Relaxed structures: P63/mmc Hf(0001) on I-42m Cu2ZnSiTe4(103)

14 cells of Hf(0001) on 2 of Cu2ZnSiTe4(103), with [01-10] along [3-1-1]; the film is strained by +4.0% and −0.2% in the plane and −0.9% along its normal. The learned potential PET-MAD placed the film on the substrate, for up to three pairs of terminations. DFT then relaxed up to 6 Å on each side of the interface, with the rest of the substrate held and the rest of the film rigid, and the same atoms of each slab alone.

The interface (Cu28Hf70Si14Te56Zn14), relaxed in r2SCAN+rVV10:
182
Lattice="2.976 10.714 0 -11.9041 0 0 0 0 48" pbc="T T F"
Te -4.023 10.177 7.08
Te 1.929 10.177 7.08
Te -10.125 5.977 7.517
Te -4.173 5.977 7.517
Cu -8.741 0.983 7.773
Cu -2.789 0.983 7.773
Zn -5.336 8.129 8.165
Zn 0.616 8.129 8.165
Te -10.564 2.143 8.844
Te -4.612 2.143 8.844
Cu -5.585 4.568 8.925
Cu 0.367 4.568 8.925
Si -8.812 10.651 9.273
Si -2.86 10.651 9.273
Te -7.473 8.517 9.716
Te -1.521 8.517 9.716
Cu -9.213 6.523 9.838
Cu -3.26 6.523 9.838
Te -7.483 4.61 10.518
Te -1.531 4.61 10.518
Zn -8.894 2.4 10.898
Zn -2.942 2.4 10.898
Te -7.382 0.25 11.305
Te -1.43 0.25 11.305
Cu -5.948 8.958 11.707
Cu 0.004 8.958 11.707
Te -4.497 6.899 12.064
Te 1.455 6.899 12.064
Si -5.952 4.862 12.54
Si 0 4.862 12.54
Te -10.464 2.813 13.024
Te -4.512 2.813 13.024
Cu -5.952 0.745 13.362
Cu 0 0.745 13.362
Te -7.392 9.471 13.754
Te -1.44 9.471 13.754
Zn -8.928 7.342 14.185
Zn -2.976 7.342 14.185
Te -7.392 5.213 14.616
Te -1.44 5.213 14.616
Cu -8.928 3.225 15.007
Cu -2.976 3.225 15.007
Te -7.488 1.158 15.346
Te -1.536 1.158 15.346
Si -5.952 9.822 15.83
Si 0 9.822 15.83
Te -4.512 7.773 16.314
Te 1.44 7.773 16.314
Cu -5.952 5.705 16.653
Cu 0 5.705 16.653
Te -10.368 3.717 17.044
Te -4.416 3.717 17.044
Zn -5.952 1.588 17.475
Zn 0 1.588 17.475
Te -7.392 10.173 17.906
Te -1.44 10.173 17.906
Cu -8.928 8.185 18.298
Cu -2.976 8.185 18.298
Te -7.488 6.118 18.636
Te -1.536 6.118 18.636
Si -8.928 4.068 19.12
Si -2.976 4.068 19.12
Te -7.488 2.019 19.604
Te -1.536 2.019 19.604
Cu -5.952 10.665 19.943
Cu 0 10.665 19.943
Te -4.416 8.677 20.335
Te 1.536 8.677 20.335
Zn -5.952 6.548 20.766
Zn 0 6.548 20.766
Te -10.368 4.419 21.197
Te -4.416 4.419 21.197
Cu -5.952 2.431 21.588
Cu 0 2.431 21.588
Te -10.464 0.363 21.927
Te -4.512 0.363 21.927
Si -8.928 9.028 22.411
Si -2.976 9.028 22.411
Te -7.488 6.979 22.895
Te -1.536 6.979 22.895
Cu -8.928 4.911 23.233
Cu -2.976 4.911 23.233
Te -7.392 2.923 23.625
Te -1.44 2.923 23.625
Zn -2.944 0.81 24.028
Zn -9.071 0.958 24.156
Te -4.555 9.426 24.42
Te 1.513 9.407 24.477
Cu 0.147 7.304 24.787
Cu -5.896 7.308 24.917
Te -4.536 5.134 25.257
Te -10.26 5.364 25.295
Si -0.162 3.666 25.717
Si -6.129 3.169 25.907
Te -4.448 1.152 26.157
Cu -2.876 9.756 26.242
Te -10.664 1.542 26.356
Zn -2.159 4.842 26.487
Cu -8.971 10.077 26.453
Te -1.673 7.536 26.63
Te -7.274 8.24 27.006
Cu -3.944 0.695 28.749
Te -2.157 2.909 28.741
Te 1.428 10.01 28.684
Zn -8.924 7.168 28.79
Te -3.463 10.119 28.805
Cu -9.99 1.386 28.893
Te -7.828 3.452 28.882
Te 0.526 5.415 28.901
Te -5.092 5.937 28.922
Si -6.63 9.705 29.047
Si -1.576 7.465 29.122
Hf -5.704 1.715 30.832
Hf -11.225 0.1 30.943
Hf -0.048 3.226 30.879
Hf -3.325 4.214 30.928
Hf -2.427 0.987 30.992
Hf -9.467 5.456 31.035
Hf -3.883 7.284 31.031
Hf -7.192 7.761 30.983
Hf 1.461 8.395 30.996
Hf -1.595 9.484 30.982
Hf -6.399 4.699 31.097
Hf -8.986 2.326 31.181
Hf -5.028 10.189 31.155
Hf -0.874 6.349 31.289
Hf -3.901 2.25 33.319
Hf -0.588 1.466 33.386
Hf -7.024 2.9 33.424
Hf -10.294 3.764 33.449
Hf -1.518 4.388 33.429
Hf -4.572 5.349 33.436
Hf -8.675 9.05 33.4
Hf 0.109 9.843 33.405
Hf -3.115 10.667 33.425
Hf -9.451 0.603 33.518
Hf -7.817 6.005 33.465
Hf 0.987 6.784 33.507
Hf -2.316 7.665 33.525
Hf -5.521 8.28 33.472
Hf -11.112 0.179 35.932
Hf -2.396 0.945 35.932
Hf -5.585 1.71 35.932
Hf -8.774 2.475 35.932
Hf -0.058 3.241 35.932
Hf -3.247 4.006 35.932
Hf -6.435 4.771 35.932
Hf -9.624 5.536 35.932
Hf -0.908 6.302 35.932
Hf -4.097 7.067 35.932
Hf -7.286 7.832 35.932
Hf 1.43 8.598 35.932
Hf -1.759 9.363 35.932
Hf -4.947 10.128 35.932
Hf -9.344 0.667 38.479
Hf -0.629 1.432 38.479
Hf -3.817 2.197 38.479
Hf -7.006 2.963 38.479
Hf -10.195 3.728 38.479
Hf -1.479 4.493 38.479
Hf -4.668 5.258 38.479
Hf -7.856 6.024 38.479
Hf 0.859 6.789 38.479
Hf -2.329 7.554 38.479
Hf -5.518 8.32 38.479
Hf -8.707 9.085 38.479
Hf 0.009 9.85 38.479
Hf -3.18 10.616 38.479
Hf -11.149 0.166 40.867
Hf -2.433 0.932 40.867
Hf -5.622 1.697 40.867
Hf -8.81 2.462 40.867
Hf -0.095 3.228 40.867
Hf -3.283 3.993 40.867
Hf -6.472 4.758 40.867
Hf -9.661 5.523 40.867
Hf -0.945 6.289 40.867
Hf -4.134 7.054 40.867
Hf -7.322 7.819 40.867
Hf 1.393 8.585 40.867
Hf -1.795 9.35 40.867
Hf -4.984 10.115 40.867

The strained slab of P63/mmc Hf(0001) alone (Hf70), relaxed in r2SCAN+rVV10:
70
Lattice="2.976 10.714 0 -11.9041 0 0 0 0 23.04" pbc="T T F"
Hf -11.144 0.108 6.656
Hf -2.429 0.874 6.656
Hf -5.617 1.64 6.656
Hf -8.805 2.407 6.658
Hf -0.088 3.173 6.657
Hf -3.276 3.938 6.657
Hf -6.466 4.702 6.657
Hf -9.656 5.465 6.656
Hf -0.942 6.23 6.656
Hf -4.128 6.997 6.657
Hf -7.316 7.765 6.657
Hf 1.401 8.531 6.658
Hf -1.789 9.295 6.658
Hf -4.98 10.059 6.657
Hf -9.352 0.602 8.993
Hf -0.636 1.367 8.992
Hf -3.824 2.132 8.993
Hf -7.012 2.897 8.994
Hf -10.201 3.663 8.995
Hf -1.485 4.428 8.995
Hf -4.674 5.194 8.994
Hf -7.864 5.959 8.993
Hf 0.852 6.724 8.992
Hf -2.336 7.489 8.993
Hf -5.524 8.254 8.994
Hf -8.713 9.02 8.995
Hf 0.002 9.785 8.995
Hf -3.187 10.55 8.993
Hf -11.124 0.116 11.519
Hf -2.409 0.881 11.519
Hf -5.597 1.646 11.519
Hf -8.786 2.411 11.519
Hf -0.07 3.177 11.519
Hf -3.259 3.942 11.519
Hf -6.448 4.707 11.519
Hf -9.636 5.473 11.519
Hf -0.921 6.238 11.519
Hf -4.109 7.003 11.519
Hf -7.298 7.768 11.519
Hf 1.418 8.534 11.519
Hf -1.771 9.299 11.519
Hf -4.96 10.064 11.519
Hf -9.357 0.603 14.066
Hf -0.641 1.368 14.066
Hf -3.83 2.134 14.066
Hf -7.018 2.899 14.066
Hf -10.207 3.664 14.066
Hf -1.491 4.429 14.066
Hf -4.68 5.195 14.066
Hf -7.869 5.96 14.066
Hf 0.847 6.725 14.066
Hf -2.342 7.491 14.066
Hf -5.53 8.256 14.066
Hf -8.719 9.021 14.066
Hf -0.003 9.786 14.066
Hf -3.192 10.552 14.066
Hf -11.161 0.102 16.454
Hf -2.446 0.868 16.454
Hf -5.634 1.633 16.454
Hf -8.823 2.398 16.454
Hf -0.107 3.164 16.454
Hf -3.296 3.929 16.454
Hf -6.484 4.694 16.454
Hf -9.673 5.46 16.454
Hf -0.957 6.225 16.454
Hf -4.146 6.99 16.454
Hf -7.335 7.755 16.454
Hf 1.381 8.521 16.454
Hf -1.808 9.286 16.454
Hf -4.996 10.051 16.454

The interface (Cu28Hf70Si14Te56Zn14), relaxed in r2SCAN+rVV10:
182
Lattice="2.976 10.714 0 -11.9041 0 0 0 0 48" pbc="T T F"
Te -10.407 1.94 7.215
Te -4.455 1.94 7.215
Te -7.47 8.524 7.8
Te -1.518 8.524 7.8
Si -11.391 0.008 8.275
Si -5.439 0.008 8.275
Te -7.192 4.541 8.751
Te -1.24 4.541 8.751
Cu -8.52 6.648 9.074
Cu -2.568 6.648 9.074
Zn -8.837 2.552 9.253
Zn -2.885 2.552 9.253
Te -7.454 0.246 9.714
Te -1.502 0.246 9.714
Cu -6.144 8.975 9.961
Cu -0.192 8.975 9.961
Te -4.583 6.98 10.493
Te 1.369 6.98 10.493
Si -5.947 4.864 10.906
Si 0.005 4.864 10.906
Te -10.436 2.835 11.391
Te -4.484 2.835 11.391
Cu -5.956 0.776 11.722
Cu -0.004 0.776 11.722
Te -7.419 9.479 12.144
Te -1.467 9.479 12.144
Zn -8.928 7.342 12.566
Zn -2.976 7.342 12.566
Te -7.392 5.213 12.997
Te -1.44 5.213 12.997
Cu -8.928 3.225 13.388
Cu -2.976 3.225 13.388
Te -7.488 1.158 13.727
Te -1.536 1.158 13.727
Si -5.952 9.822 14.211
Si 0 9.822 14.211
Te -4.512 7.773 14.695
Te 1.44 7.773 14.695
Cu -5.952 5.705 15.034
Cu 0 5.705 15.034
Te -10.368 3.717 15.425
Te -4.416 3.717 15.425
Zn -5.952 1.588 15.856
Zn 0 1.588 15.856
Te -7.392 10.173 16.287
Te -1.44 10.173 16.287
Cu -8.928 8.185 16.679
Cu -2.976 8.185 16.679
Te -7.488 6.118 17.017
Te -1.536 6.118 17.017
Si -8.928 4.068 17.501
Si -2.976 4.068 17.501
Te -7.488 2.019 17.985
Te -1.536 2.019 17.985
Cu -5.952 10.665 18.324
Cu 0 10.665 18.324
Te -4.416 8.677 18.715
Te 1.536 8.677 18.715
Zn -5.952 6.548 19.146
Zn 0 6.548 19.146
Te -10.368 4.419 19.577
Te -4.416 4.419 19.577
Cu -5.952 2.431 19.969
Cu 0 2.431 19.969
Te -10.464 0.363 20.308
Te -4.512 0.363 20.308
Si -8.928 9.028 20.792
Si -2.976 9.028 20.792
Te -7.488 6.979 21.276
Te -1.536 6.979 21.276
Cu -8.928 4.911 21.614
Cu -2.976 4.911 21.614
Te -7.392 2.923 22.006
Te -1.44 2.923 22.006
Zn -8.928 0.794 22.437
Zn -2.976 0.794 22.437
Te -4.416 9.379 22.868
Te 1.536 9.379 22.868
Cu -5.952 7.391 23.259
Cu 0 7.391 23.259
Te -4.512 5.323 23.598
Te 1.44 5.323 23.598
Si -5.952 3.274 24.082
Si 0 3.274 24.082
Te -10.364 1.332 24.543
Te -4.351 1.351 24.676
Cu -2.662 9.875 24.731
Cu -8.777 10.017 24.719
Te -7.605 7.829 25.129
Te -1.294 7.892 25.452
Zn -8.955 5.662 25.703
Zn -3.446 6.499 25.778
Te -7.322 3.724 26.224
Te -1.271 3.983 26.261
Si -5.458 7.809 26.433
Te -4.63 10.215 26.361
Cu -2.416 1.748 26.472
Te 1.361 10.056 26.473
Cu -8.861 1.744 26.566
Te -9.808 5.964 28.423
Zn -1.173 0.725 28.614
Te -10.489 1.695 28.631
Cu 0.132 4.1 28.617
Te -2.793 6.346 28.647
Si -0.587 8.031 28.64
Te -1.603 10.452 28.674
Cu -7.705 2.478 28.827
Cu -2.087 3.036 28.783
Te -5.01 3.494 28.849
Cu 1.633 8.922 28.753
Te -6.394 7.908 28.898
Zn -4.561 10.62 28.896
Hf -10.045 4.303 30.769
Hf -4.65 6.029 30.842
Hf -7.913 6.626 30.848
Hf -8.459 9.847 30.768
Hf -0.455 2.239 30.91
Hf -1.3 5.178 30.862
Hf 0.973 7.506 30.883
Hf -2.179 8.355 30.885
Hf 0.323 10.575 30.894
Hf -5.921 0.778 30.973
Hf -8.95 1.393 31.022
Hf -3.462 2.931 31.094
Hf -6.847 3.729 31.068
Hf -5.216 9.08 31.169
Hf -0.942 0.376 33.308
Hf -10.53 2.685 33.326
Hf -8.352 4.958 33.339
Hf 0.523 5.711 33.286
Hf -2.757 6.525 33.268
Hf -5.994 7.145 33.326
Hf -9.07 8.083 33.272
Hf -4.115 1.1 33.367
Hf -7.298 1.875 33.436
Hf -1.746 3.458 33.417
Hf -4.965 4.225 33.385
Hf -0.346 8.774 33.351
Hf -3.432 9.612 33.413
Hf -6.814 10.33 33.359
Hf -5.943 0.644 35.838
Hf -9.132 1.41 35.838
Hf -0.416 2.175 35.838
Hf -3.605 2.94 35.838
Hf -6.793 3.705 35.838
Hf -9.982 4.471 35.838
Hf -1.267 5.236 35.838
Hf -4.455 6.001 35.838
Hf -7.644 6.767 35.838
Hf 1.072 7.532 35.838
Hf -2.117 8.297 35.838
Hf -5.306 9.062 35.838
Hf -8.494 9.828 35.838
Hf 0.221 10.593 35.838
Hf -0.987 0.367 38.385
Hf -4.176 1.132 38.385
Hf -7.364 1.897 38.385
Hf -10.553 2.662 38.385
Hf -1.837 3.428 38.385
Hf -5.026 4.193 38.385
Hf -8.215 4.958 38.385
Hf 0.501 5.724 38.385
Hf -2.688 6.489 38.385
Hf -5.876 7.254 38.385
Hf -9.065 8.019 38.385
Hf -0.35 8.785 38.385
Hf -3.538 9.55 38.385
Hf -6.727 10.315 38.385
Hf -5.98 0.631 40.773
Hf -9.169 1.397 40.773
Hf -0.453 2.162 40.773
Hf -3.642 2.927 40.773
Hf -6.83 3.693 40.773
Hf -10.019 4.458 40.773
Hf -1.303 5.223 40.773
Hf -4.492 5.988 40.773
Hf -7.681 6.754 40.773
Hf 1.035 7.519 40.773
Hf -2.154 8.284 40.773
Hf -5.342 9.05 40.773
Hf -8.531 9.815 40.773
Hf 0.185 10.58 40.773
